Relaxed structures from a DFT study of Hf(OEt)4 adsorbed on Si(100)-(2×1), with one Cl on each dimer atom

They can include metastable forms and reference structures, such as a clean host or a free molecule. Learned potentials proposed many of the starting structures, and made any amorphous part.

The free adsorbate (C8H20HfO4), relaxed in r2SCAN+rVV10:
33
C8H20HfO4
Hf 0.104 0.518 -0.512
C 3.838 1.7 -0.135
C 3.031 1.73 -1.419
O 1.745 1.219 -1.225
H 4.838 2.106 -0.297
H 3.345 2.293 0.638
H 3.935 0.676 0.23
H 2.955 2.759 -1.792
H 3.536 1.141 -2.194
C -0.164 -1.167 3.104
C 0.165 0.278 2.782
O 0.198 0.496 1.402
H 0.582 -1.833 2.669
H -1.14 -1.435 2.698
H -0.183 -1.325 4.185
H 1.139 0.547 3.208
H -0.581 0.944 3.232
C -3.735 1.263 -0.928
C -2.609 2.175 -1.376
O -1.36 1.63 -1.069
H -3.654 0.29 -1.418
H -3.692 1.109 0.152
H -4.707 1.695 -1.176
H -2.702 3.154 -0.891
H -2.67 2.344 -2.459
C -0.264 -3.535 -0.334
C -0.296 -2.607 -1.533
O -0.166 -1.271 -1.143
H 0.682 -3.433 0.201
H -1.075 -3.295 0.355
H -0.372 -4.574 -0.65
H 0.515 -2.86 -2.227
H -1.24 -2.729 -2.078
